Relaxed structures: CdSn2O2Br2

Sheets with different numbers of (001) layers were taken from layered CdSn2O2Br2, stacked as in the bulk. Indices refer to the conventional cell of the ordered crystal (C2/m). Each sheet stands free in vacuum, and its atoms and in-plane lattice relaxed.

CdSn2O2Br2 (C2/m), relaxed in r2SCAN+rVV10 (our DFT code):
{"group": "C2/m", "cell": {"a": 12.566, "b": 3.726, "c": 8.279, "beta": 125.88}, "sites": [["Br", "4i", 0.082, 0.5, 0.2971], ["Cd", "2a", 0, 0, 0], ["O", "4i", 0.201, 0, 0.0604], ["Sn", "4i", 0.1822, 0, 0.784]]}

CdSn2O2Br2 (C2/m), relaxed in rVV10 (our DFT code):
{"group": "C2/m", "cell": {"a": 12.637, "b": 3.833, "c": 8.168, "beta": 125.14}, "sites": [["Br", "4i", 0.0788, 0.5, 0.3065], ["Cd", "2a", 0, 0, 0], ["O", "4i", 0.2001, 0, 0.0639], ["Sn", "4i", 0.183, 0, 0.7781]]}

CdSn2O2Br2 (C2/m), relaxed in LDA (CP2K):
{"group": "C2/m", "cell": {"a": 12.326, "b": 3.728, "c": 8.031, "beta": 125.96}, "sites": [["Br", "4i", 0.0809, 0.5, 0.3064], ["Cd", "2a", 0, 0, 0], ["O", "4i", 0.2019, 0, 0.0638], ["Sn", "4i", 0.1792, 0, 0.7762]]}

A sheet of CdSn2O2Br2 (C2/m), 1 layer, relaxed in r2SCAN+rVV10 (our DFT code):
7
Lattice="6.564 0.0535 0 -1.0762 3.5483 0 0 0 17.0953" pbc="T T F"
Br -0.147 1.893 6.554
Sn 3.2 0.971 7.099
O 3.339 2.95 8.149
Cd 0 0 8.548
O 2.149 0.652 8.946
Sn 2.288 2.631 9.996
Br 5.634 1.709 10.541

A sheet of CdSn2O2Br2 (C2/m), 1 layer, relaxed in rVV10 (our DFT code):
7
Lattice="6.6078 0.0187 0 -1.1029 3.6363 0 0 0 17.0953" pbc="T T F"
Br -0.129 1.946 6.5
Sn 3.207 0.973 7.064
O 3.357 3.003 8.128
Cd 0 0 8.548
O 2.148 0.652 8.967
Sn 2.298 2.682 10.031
Br 5.634 1.709 10.596

A sheet of CdSn2O2Br2 (C2/m), 1 layer, relaxed in LDA (CP2K):
7
Lattice="6.4453 0.0239 0 -1.0726 3.5364 0 0 0 17.0953" pbc="T T F"
Br -0.104 1.899 6.557
Sn 3.123 0.947 7.093
O 3.265 2.921 8.14
Cd 0 0 8.548
O 2.107 0.639 8.956
Sn 2.25 2.613 10.002
Br 5.476 1.661 10.538

A sheet of CdSn2O2Br2 (C2/m), 2 layers, relaxed in r2SCAN+rVV10 (our DFT code):
14
Lattice="6.557 0.0478 0 -1.0782 3.5549 0 0 0 23.7737" pbc="T T F"
Br -0.096 1.912 6.522
Sn 3.248 0.985 7.069
O 3.389 2.969 8.112
Cd 0.053 0.016 8.51
O 2.195 0.666 8.916
Sn 2.335 2.649 9.968
Br 5.686 1.725 10.513
Br 1.871 0.568 13.261
Sn 4.145 3.198 13.806
O 5.362 1.626 14.858
Cd 0.948 2.228 15.264
O 3.091 2.878 15.661
Sn 4.31 1.307 16.705
Br 1.096 0.332 17.251

A sheet of CdSn2O2Br2 (C2/m), 2 layers, relaxed in rVV10 (our DFT code):
14
Lattice="6.6052 0.011 0 -1.1067 3.649 0 0 0 23.7737" pbc="T T F"
Br -0.135 1.951 6.479
Sn 3.199 0.97 7.052
O 3.35 3.008 8.105
Cd 5.492 3.658 8.515
O 2.132 0.647 8.95
Sn 2.279 2.683 10.02
Br 5.623 1.706 10.58
Br 1.977 0.6 13.194
Sn 4.215 3.271 13.754
O 5.468 1.659 14.824
Cd 1.002 2.296 15.259
O 3.143 2.946 15.669
Sn 4.401 1.335 16.722
Br 1.13 0.343 17.294

A sheet of CdSn2O2Br2 (C2/m), 2 layers, relaxed in LDA (CP2K):
14
Lattice="6.4424 0.0151 0 -1.077 3.5511 0 0 0 23.7737" pbc="T T F"
Br -0.07 1.918 6.634
Sn 3.159 0.958 7.176
O 3.302 2.94 8.211
Cd 0.038 0.011 8.613
O 2.138 0.648 9.034
Sn 2.277 2.629 10.086
Br 5.52 1.674 10.62
Br 1.894 0.574 13.154
Sn 4.061 3.17 13.688
O 5.277 1.6 14.74
Cd 0.934 2.222 15.161
O 3.036 2.86 15.562
Sn 4.255 1.291 16.598
Br 1.042 0.316 17.14

A sheet of CdSn2O2Br2 (C2/m), 3 layers, relaxed in r2SCAN+rVV10 (our DFT code):
21
Lattice="6.5576 0.0456 0 -1.0794 3.5591 0 0 0 30.4522" pbc="T T F"
Br -0.107 1.911 6.506
Sn 3.238 0.982 7.052
O 3.378 2.968 8.093
Cd 0.043 0.013 8.491
O 2.186 0.663 8.899
Sn 2.325 2.648 9.949
Br 5.682 1.723 10.493
Br 1.915 0.581 13.229
Sn 4.196 3.216 13.776
O 5.419 1.644 14.822
Cd 1 2.246 15.226
O 3.139 2.895 15.631
Sn 4.362 1.323 16.676
Br 1.164 0.353 17.223
Br 2.875 2.815 19.959
Sn -0.325 1.845 20.503
O 0.893 0.271 21.553
Cd 3.036 0.921 21.961
O 5.18 1.571 22.359
Sn 5.32 3.557 23.4
Br 2.106 2.582 23.946

A sheet of CdSn2O2Br2 (C2/m), 3 layers, relaxed in rVV10 (our DFT code):
21
Lattice="6.6059 0.0069 0 -1.1091 3.6567 0 0 0 30.4522" pbc="T T F"
Br -0.099 1.966 6.498
Sn 3.236 0.981 7.068
O 3.384 3.023 8.118
Cd 0.03 0.009 8.531
O 2.168 0.658 8.966
Sn 2.314 2.698 10.032
Br 5.653 1.715 10.59
Br 1.977 0.6 13.177
Sn 4.207 3.273 13.742
O 5.467 1.658 14.8
Cd 0.994 2.298 15.226
O 3.126 2.945 15.652
Sn 4.386 1.33 16.71
Br 1.12 0.34 17.275
Br 2.94 2.888 19.863
Sn -0.327 1.897 20.42
O 0.928 0.281 21.486
Cd 3.067 0.93 21.921
O 5.209 1.58 22.334
Sn 5.357 3.621 23.384
Br 2.087 2.629 23.954

A sheet of CdSn2O2Br2 (C2/m), 3 layers, relaxed in LDA (CP2K):
21
Lattice="6.4448 0.0144 0 -1.0778 3.5536 0 0 0 30.4522" pbc="T T F"
Br -0.071 1.919 6.709
Sn 3.158 0.958 7.252
O 3.3 2.941 8.288
Cd 0.035 0.011 8.688
O 2.135 0.647 9.108
Sn 2.274 2.63 10.16
Br 5.521 1.674 10.694
Br 1.928 0.585 13.226
Sn 4.099 3.183 13.769
O 5.323 1.614 14.813
Cd 0.972 2.235 15.226
O 3.066 2.87 15.64
Sn 4.29 1.301 16.684
Br 1.094 0.332 17.227
Br 2.868 2.81 19.758
Sn -0.33 1.84 20.292
O 0.887 0.269 21.344
Cd 2.987 0.906 21.764
O 5.088 1.543 22.164
Sn 5.231 3.527 23.2
Br 2.015 2.552 23.743
